Relaxed structures: amorphous Hf54La24Zr12Si10 oxide

A learned potential made each cell by melting and quenching, and DFT then relaxed it at 0 K.

A cell of the glass, with its volume free (Hf19La8O66Si4Zr4), relaxed in r2SCAN+rVV10:
101
Lattice="11.0168 0 0 0 11.0168 0 0 0 11.0168" pbc="T T T"
O 4.479 0.495 0.007
O 6.879 1.872 0.113
O 6.475 6.129 0.255
La 8.879 6.279 0.398
Hf 3.062 9.872 0.442
O 2.148 8.009 0.549
Hf 0.983 3.717 0.728
O 0.979 10.38 0.679
O 9.094 0.187 0.803
Zr 8.889 2.3 0.809
Hf 4.634 5.257 0.804
O 4.697 8.588 0.929
O 2.498 5.08 0.971
O 10.915 1.878 1.095
O 9.267 8.595 1.106
Hf 4.929 2.074 1.237
O 9.944 4.242 1.175
Zr 0.372 8.244 1.406
O 5.79 3.906 1.899
O 3.199 2.438 2.083
O 0.225 6.365 2.162
Hf 10.813 0.169 2.312
O 3.241 10.028 2.407
O 4.141 6.215 2.532
La 7.255 10.036 2.451
O 8.611 3.014 2.724
O 6.033 1.478 2.913
O 0.954 3.872 2.857
O 8.562 5.91 2.91
O 6.299 7.924 2.921
Hf 4.242 8.271 2.9
Hf 2.154 5.818 3.044
O 0.32 9.4 3.015
Hf 10.114 4.669 3.23
O 9.121 0.121 3.55
Zr 6.853 3.31 3.484
O 0.986 0.99 3.636
O 2.428 7.703 3.686
Hf 2.36 2.455 3.886
Hf 7.426 6.912 4.216
O 8.287 8.77 4.23
O 2.93 4.445 4.405
O 6.341 5.026 4.524
O 4.682 9.341 4.619
O 0.608 5.904 4.777
La 2.091 10.02 4.8
O 3.482 1.167 4.888
O 9.508 3.88 4.976
O 7.392 2.303 5.304
Hf 9.014 10.242 5.32
O 1.203 2.894 5.701
O 10.607 9.113 5.659
Si 8.816 2.793 5.932
O 8.712 6.594 5.912
O 6.191 7.249 5.893
O 9.832 1.435 5.984
La 5.399 1.317 6.085
Hf 5.088 5.279 6.138
Hf 10.629 7.152 6.147
O 7.072 10.285 6.106
Hf 1.903 4.837 6.234
O 3.37 6.207 6.395
Hf 5.451 9.039 6.446
Si 0.408 1.708 6.524
O 4.511 3.431 6.486
O 1.164 0.335 6.605
O 3.377 9.301 6.937
O 0.153 5.457 7.268
O 8.616 3.355 7.414
O 6.294 5.351 7.736
Hf 7.659 6.887 7.801
O 9.505 7.845 7.846
O 0.973 7.926 7.849
O 0.218 2.411 7.997
O 2.405 4.417 8.147
O 4.998 10.677 8.093
O 6.01 8.105 8.234
Si 3.511 9.959 8.41
O 5.796 2.01 8.476
Zr 10.237 4.198 8.59
La 3.365 2.545 8.836
Si 10.747 8.282 8.811
O 8.653 5.49 9.014
O 8.032 0.062 9.127
O 2.488 10.988 9.129
O 10.386 9.793 9.236
La 6.913 3.776 9.317
La 2.121 6.429 9.517
O 3.813 8.901 9.611
Hf 6.214 0.442 9.718
La 0.309 0.82 9.836
O 7.837 7.843 9.802
O 9.223 2.92 9.989
O 0.377 4.792 10.12
O 4.309 6.334 10.122
O 10.844 7.492 10.233
Hf 5.689 7.859 10.3
Hf 8.631 9.638 10.398
O 1.838 2.444 10.482
O 4.64 3.496 10.679
O 6.677 9.803 10.987

A cell of the glass, with its volume free (Hf19La8O64Si3Zr4), relaxed in r2SCAN+rVV10:
98
Lattice="10.9195 0 0 0 10.9195 0 0 0 10.9195" pbc="T T T"
Hf 2.15 7.67 0.097
O 6.03 10.638 0.224
O 5.097 2.639 0.377
O 1.026 5.914 0.417
O 3.487 10.738 0.56
O 9.013 10.105 0.736
La 7.73 7.503 0.794
O 6.146 5.472 0.863
Hf 10.153 5.147 1.057
O 8.326 3.812 1.199
La 9.672 1.696 1.364
O 0.747 0.275 1.509
Zr 4.873 0.984 1.625
La 2.752 3.874 1.555
O 3.266 6.639 1.656
Hf 10.587 9.346 1.746
O 9.995 7.284 1.8
O 0.345 3.558 1.967
O 5.821 8.255 2.091
O 1.559 8.534 2.102
O 3.261 1.798 2.442
Hf 5.104 6.338 2.439
O 6.737 10.642 2.736
O 8.297 8.616 2.986
Si 6.75 9.071 3.144
O 9.534 5.138 3.218
O 5.881 2.052 3.285
O 4.691 4.59 3.315
O 10.271 10.538 3.412
La 2.004 0.128 3.545
Hf 2.107 7.206 3.461
La 7.297 3.925 3.596
O 1.95 5.069 3.681
O 6.938 6.354 3.676
O 9.251 2.491 3.822
O 4.287 10.447 3.755
Zr 9.268 7.037 3.925
Hf 0.03 3.822 3.99
O 4.081 7.055 4.209
Hf 5.978 0.487 4.438
O 0.779 1.95 4.418
O 0.272 7.102 4.406
O 2.252 8.797 4.707
O 6.265 8.898 4.683
Hf 9.696 0.791 5.019
Hf 3.597 4.861 5.106
Zr 4.134 9.003 5.442
O 7.685 0.587 5.498
O 3.276 3.045 5.685
O 7.695 4.753 5.721
Hf 6.674 6.806 5.743
O 8.605 7.341 5.761
O 0.529 4.216 5.853
O 10.094 9.978 6.044
O 5.268 5.179 6.248
O 5.057 10.883 6.209
O 2.128 0.499 6.314
Hf 1.47 2.515 6.383
O 2.731 6.018 6.543
O 10.424 1.724 6.676
La 0.819 7.256 6.748
O 5.176 7.84 6.703
O 2.783 8.999 7.212
O 7.313 2.38 7.409
Zr 6.458 0.578 7.482
Hf 6.766 4.279 7.455
Si 9.984 9.919 7.639
Si 2.078 10.411 7.558
O 7.068 6.36 7.809
O 9.941 8.352 8.057
O 10.534 5.704 8.17
O 0.561 10.359 8.204
O 1.887 3.226 8.278
O 8.767 10.836 8.285
La 4.215 6.499 8.359
La 9.525 2.514 8.671
Hf 8.842 6.772 8.692
O 6.271 9.95 8.72
O 4.987 1.29 8.76
O 2.8 0.027 8.926
O 5.332 4.106 8.955
O 7.947 4.303 9.142
O 1.902 6.869 9.109
Hf 3.705 2.81 9.396
Hf 1.142 4.945 9.401
O 7.985 8.4 9.755
Hf 4.544 10.176 9.824
O 3.096 4.654 10.124
O 3.939 8.267 10.114
Hf 7.789 10.507 10.143
O 10.61 1.166 10.196
O 7.823 1.712 10.396
O 10.637 3.927 10.354
Hf 1.424 0.32 10.547
O 9.065 6.112 10.555
O 2.401 2.126 10.723
Hf 6.82 3.713 10.721
O 0.837 9.182 10.764

A cell of the glass, with its volume free (Hf18La8O64Si4Zr4), relaxed in r2SCAN+rVV10:
98
Lattice="10.9863 0 0 0 10.9863 0 0 0 10.9863" pbc="T T T"
O 0.991 10.248 0.044
O 8.413 4.988 0.104
O 7.242 7.337 0.08
O 1.181 5.12 0.15
O 3.907 0.433 0.512
O 4.336 6.62 0.592
La 6.688 0.536 0.84
O 4.699 3.636 1.105
Si 0.357 6.176 1.08
O 7.387 2.728 1.15
O 8.768 9.146 1.218
Hf 3.343 2.236 1.425
Hf 9.181 3.674 1.412
Hf 2.526 10.043 1.356
O 10.462 2.239 1.529
Si 7.724 7.946 1.525
O 1.486 7.19 1.65
O 6.165 8.783 1.735
O 6.209 5.246 1.984
La 10.09 0.129 2.143
O 10.435 5.284 2.058
Hf 4.156 5.427 2.204
O 2.3 0.832 2.517
O 2.562 3.848 2.472
O 3.709 9.028 2.584
O 5.349 1.54 2.72
O 1.11 9.672 2.841
Zr 6.394 3.463 2.94
O 8.07 7.159 2.88
O 7.691 0.264 2.973
Si 5.156 8.586 3.088
O 8.42 4.103 3.258
O 5.031 7.039 3.467
O 10.578 7.421 3.742
Hf 1.485 7.795 3.745
O 2.77 6.115 3.818
O 4.819 4.37 3.934
Hf 9.609 5.671 3.976
O 5.837 9.487 4.236
Zr 1.813 0.158 4.383
O 10.71 0.337 4.417
Hf 6.281 0.607 4.375
Hf 1.988 4.162 4.367
O 0.134 4.619 4.662
O 6.738 2.505 4.859
O 2.442 9.269 4.918
O 1.701 2.237 4.994
La 7.958 8.367 5.025
O 3.963 0.55 5.061
Hf 4.577 5.945 5.237
O 6.526 6.617 5.566
O 1.354 7.21 5.847
O 7.909 10.789 5.8
O 9.253 6.288 5.879
O 3.127 4.605 5.955
O 10.05 8.88 6.202
Zr 9.913 10.842 6.214
O 1.144 0.037 6.607
Si 4.169 0.561 6.658
O 4.143 7.357 6.706
O 5.782 0.721 6.838
Hf 2.608 8.574 6.765
Hf 0.929 2.037 6.862
O 5.355 4.952 6.948
O 9.916 1.914 6.975
Hf 10.702 7.102 7.048
La 7.086 3.211 7.103
O 6.982 8.662 7.323
O 3.331 1.762 7.416
O 3.717 10.206 7.486
Hf 6.369 6.76 7.564
O 1.63 3.618 7.758
Hf 3.776 3.86 7.794
Hf 7.136 10.567 7.971
O 1.321 8.335 8.314
O 9.2 10.565 8.269
O 7.628 5.372 8.434
O 0.147 5.615 8.491
O 9.341 7.532 8.581
O 7.608 1.568 8.674
O 5.406 3.22 8.78
O 0.635 1.538 8.955
O 5.191 7.028 9.18
Zr 9.535 1.563 9.271
O 3.086 4.846 9.346
La 2.568 0.251 9.44
Hf 9.382 5.726 9.517
Hf 1.141 3.689 9.687
O 10.034 3.531 9.813
O 6.318 9.969 9.783
La 2.432 6.914 9.98
La 9.979 9.174 10.11
La 6.116 4.829 10.6
O 3.47 9.024 10.648
O 2.362 2.437 10.685
Hf 5.392 8.3 10.653
O 9.064 0.461 10.839
O 10.429 6.955 10.958

A cell of the glass, with its volume free (Hf18La8O64Si3Zr5), relaxed in r2SCAN+rVV10:
98
Lattice="10.8889 0 0 0 10.8889 0 0 0 10.8889" pbc="T T T"
Hf 3.08 5.476 0.004
Hf 0.634 2.936 0.087
O 2.743 9.643 0.09
O 9.452 3.512 0.377
Zr 8.624 5.438 0.383
O 10.516 6.163 0.36
O 8.534 10.285 0.376
Hf 1.034 10.765 0.409
O 4.305 7.025 0.643
O 10.493 1.225 1.002
O 0.121 8.934 1.037
O 6.812 3.809 1.193
Hf 6.156 7.652 1.154
Si 6.5 2.18 1.349
O 1.859 6.743 1.299
O 8.21 7.48 1.589
Hf 3.118 8.398 1.584
O 3.647 4.397 1.697
O 7.934 1.526 1.791
O 0.867 3.89 1.975
Zr 9.176 9.257 1.993
O 4.925 9.113 2.087
Hf 0.308 6.001 2.355
O 1.752 10.412 2.432
O 9.266 5.212 2.467
O 5.512 2.162 2.607
Hf 5.479 4.366 2.719
O 5.942 6.33 2.83
La 9.505 2.877 2.874
O 3.041 1.786 3.064
Hf 2.469 3.683 3.436
Si 1.925 0.744 3.489
O 10.51 7.542 3.481
O 2.589 8.119 3.487
O 7.725 9.274 3.496
O 10.142 10.069 3.634
O 0.572 1.619 3.778
La 5.656 10.692 3.825
O 1.503 5.501 3.994
La 8.046 6.649 4.098
O 4.137 4.486 4.219
O 6.908 4.079 4.275
Zr 1 9.006 4.303
O 10.314 3.712 4.891
La 3.857 6.721 4.949
O 2.251 10.808 4.869
O 5.18 8.698 5.109
O 7.514 0.466 5.337
Zr 8.833 9.953 5.29
O 2.014 3.246 5.443
O 4.806 0.639 5.772
Hf 0.313 2.07 5.806
Si 6.517 4.4 5.831
Hf 0.582 5.16 5.835
O 6.305 6.027 5.899
O 1.662 8.173 5.937
O 7.951 8.166 5.915
O 10.678 10.77 5.975
O 9.819 6.232 6.065
O 5.348 3.668 6.721
Hf 3.16 0.236 6.794
O 7.813 4.026 6.777
O 2.34 5.736 6.798
O 9.488 1.858 6.94
Hf 6.029 8.359 6.867
La 6.541 1.482 7.275
O 1.445 1.261 7.374
O 0.34 3.846 7.367
O 4.461 7.223 7.425
O 9.256 9.407 7.537
Hf 9.243 7.288 7.69
Hf 2.434 7.605 7.776
La 2.859 3.534 7.899
Hf 10.371 0.21 8.027
O 3.169 9.558 7.958
O 6.206 10.015 8.019
Hf 9.293 3.559 8.133
O 4.118 1.372 8.207
O 0.333 7.439 8.187
O 7.242 7.517 8.311
La 6.272 5.335 8.665
O 8.448 0.381 8.936
O 8.938 5.437 8.947
O 7.747 2.873 9.239
O 10.366 2.062 9.387
O 4.234 4.755 9.45
Zr 7.823 9.37 9.457
O 0.396 10.033 9.521
O 2.28 7.074 9.706
O 9.27 7.975 9.782
O 1.675 4.28 9.992
La 4.508 10.732 9.966
Hf 0.354 7.768 10.239
Hf 8.661 1.511 10.629
O 6.174 9.047 10.563
O 2.049 1.523 10.785
O 6.792 6.133 10.789
O 6.206 1.364 10.872

A cell of the glass, with its volume free (Hf19La10O67Si3Zr4), relaxed in r2SCAN+rVV10:
103
Lattice="11.2128 0 0 0 11.2128 0 0 0 11.2128" pbc="T T T"
O 7.256 10.788 0.026
O 1.7 0.369 0.133
O 2.818 2.958 0.197
O 10.954 5.03 0.237
O 7.572 6.314 0.219
O 9.563 8.057 0.222
La 0.217 2.233 0.261
O 4.153 6.711 0.252
La 0.294 9.614 0.256
Hf 3.596 4.766 0.554
O 4.342 11.177 0.71
Hf 5.941 7.045 1.238
O 8.909 1.826 1.261
La 8.259 4.053 1.335
Hf 5.94 10.198 1.417
O 5.388 4.955 1.622
O 2.224 5.422 1.838
O 0.367 7.634 2.034
Hf 0.189 5.579 2.214
Hf 9.226 8.146 2.221
O 10.689 3.649 2.298
O 9.347 6.058 2.306
La 2.828 7.833 2.25
O 7.573 9.229 2.342
La 2.72 0.85 2.424
O 0.4 1.225 2.39
O 5.044 8.599 2.403
O 10.279 9.855 2.406
O 1.848 9.927 2.85
O 6.14 0.462 2.889
O 6.871 6.668 3.116
La 8.714 0.295 3.171
O 5.057 2.872 3.583
O 7.711 4.308 3.739
Hf 11.138 2.487 3.841
Zr 5.661 4.883 3.761
O 2.042 2.684 3.853
Zr 0.367 9.166 3.999
Si 5.547 1.402 4.136
O 9.832 7.934 4.143
O 10.966 5.428 4.242
O 4.286 6.315 4.175
O 9.225 2.258 4.401
Hf 8.855 6.007 4.398
O 1.705 7.691 4.438
O 11.024 0.236 4.718
O 4.262 0.603 4.727
La 6.325 8.629 4.656
O 7.941 10.236 4.911
O 6.726 1.587 5.232
Hf 7.86 3.238 5.749
O 6.104 4.593 5.727
O 2.152 5.03 5.669
Hf 3.119 6.925 5.739
O 7.763 7.155 5.675
Hf 2.384 3.034 5.762
O 4.104 8.737 5.793
O 0.375 3.124 5.997
O 9.227 4.787 5.982
Si 0.583 0.162 6.149
O 0.927 9.746 6.097
O 1.989 0.97 6.237
Hf 0.183 5.454 6.236
La 3.731 10.639 6.847
O 10.338 7.079 6.868
La 8.495 11.076 6.886
O 8.897 2.211 7.093
O 1.587 7.051 7.197
O 10.89 0.577 7.403
O 3.588 3.334 7.362
O 4.184 6.414 7.445
O 6.984 9.234 7.469
Hf 8.385 7.526 7.571
O 6.586 3.119 7.718
Zr 5.564 4.963 7.69
Hf 0.385 8.614 7.797
O 9.715 9.242 7.918
Hf 10.624 2.586 8.001
O 0.002 4.588 8.099
O 7.022 6.11 8.133
O 2.011 9.824 8.608
O 7.119 0.502 8.933
O 4.612 9.767 9.042
O 1.137 2.327 9.1
O 3.996 1.319 9.282
Zr 5.915 2.254 9.311
Hf 2.898 3.147 9.27
O 9.45 6.317 9.405
La 3.236 7.562 9.383
O 7.847 8.197 9.543
Hf 6.561 9.724 9.465
O 4.811 4.081 9.676
Hf 0.219 5.746 9.718
O 0.688 7.691 9.661
O 9.681 2.582 9.761
O 2.281 5.165 9.943
Hf 3.172 10.795 10.315
Si 8.608 7.158 10.495
O 10.194 0.101 10.715
Hf 8.502 1.093 10.662
O 7.044 2.656 10.841
O 5.92 8.659 11.177
O 2.662 9.024 11.204

A cell of the glass, with its volume free (Hf19La8O66Si4Zr4), relaxed in r2SCAN+rVV10:
101
Lattice="10.9706 0 0 0 10.9706 0 0 0 10.9706" pbc="T T T"
O 7.585 4.774 0.16
Hf 4.363 8.638 0.157
O 3.902 10.902 0.155
O 10.502 4.616 0.337
Hf 10.743 9.235 0.349
Hf 5.74 5.872 0.565
O 4.724 2.309 0.853
O 6.087 9.634 0.906
O 2.265 4.257 0.991
O 2.582 8.757 1.071
O 7.652 2.116 1.212
O 7.289 7.125 1.184
Hf 0.507 3.073 1.287
O 8.887 9.378 1.474
Hf 2.256 10.768 1.537
O 2.099 1.799 1.629
La 9.227 5.914 1.745
O 4.792 7.346 1.7
O 10.945 7.7 1.823
La 2.156 6.563 1.897
O 5.507 4.499 2.06
La 5.859 0.697 2.218
O 0.429 10.219 2.16
O 10.029 2.202 2.385
Hf 3.506 3.355 2.436
Si 8.477 2.51 2.625
O 0.304 4.718 2.851
O 3.729 10.784 2.945
O 8.182 4.079 3.011
La 6.464 8.12 3.13
Hf 9.987 9.029 3.234
O 3.344 5.187 3.315
O 8.754 7.503 3.706
O 7.574 1.752 3.781
O 4.866 2.639 3.786
O 2.108 2.784 3.998
Hf 6.336 4.161 4.031
O 6.147 10.342 4.129
O 9.296 10.697 4.095
O 6.155 6.131 4.292
O 4.404 8.194 4.303
Hf 0.572 4.144 4.712
O 2.054 7.189 4.847
Hf 4.164 10.096 4.845
Hf 4.008 6.311 4.951
O 10.866 8.741 5.094
O 2.144 9.929 5.112
Hf 7.697 0.038 5.24
O 10.134 2.754 5.232
La 0.343 0.684 5.42
O 4.864 4.452 5.522
Si 1.439 8.516 5.519
Hf 3.473 2.918 5.634
O 4.053 0.957 5.701
O 2.328 4.715 5.737
O 10.672 5.534 5.841
O 7.588 4.164 5.914
La 8.717 6.811 6
O 7.967 9.298 6.247
O 9.217 0.602 6.66
O 6.864 1.348 6.671
O 1.737 2.216 6.661
Zr 8.687 2.666 6.766
O 4.523 6.987 6.785
O 5.104 9.854 6.777
O 1.625 8.397 7.141
La 1.526 5.958 7.434
Hf 4.989 0.874 7.53
O 4.443 2.772 7.454
La 5.761 4.878 7.631
O 7.021 6.866 7.592
O 10.396 2.672 7.888
O 9.747 8.153 7.884
O 0.476 10.912 7.911
Hf 5.58 8.252 7.986
Hf 8.943 9.99 7.973
O 3.509 5.269 8.296
O 3.061 0.32 8.352
Zr 1.331 1.785 8.583
O 10.208 5.788 8.661
O 7.131 9.569 8.834
Hf 1.947 9.655 8.757
O 8.07 3.248 8.891
O 1.273 4.105 9.06
O 3.786 8.763 9.146
Si 10.194 7.303 9.199
Hf 10.161 3.888 9.485
O 5.565 1.385 9.59
O 0.648 7.98 9.708
O 2.984 2.287 9.919
Zr 3.154 4.448 9.992
O 9.369 9.98 9.976
O 5.305 4.285 10.064
O 5.911 7.576 10.051
O 0.07 2.256 10.431
Si 4.206 1.413 10.523
Hf 6.871 3.078 10.542
O 9.297 7.452 10.529
O 1.249 10.466 10.552
Zr 7.633 8.795 10.81
O 3.642 6.231 10.892
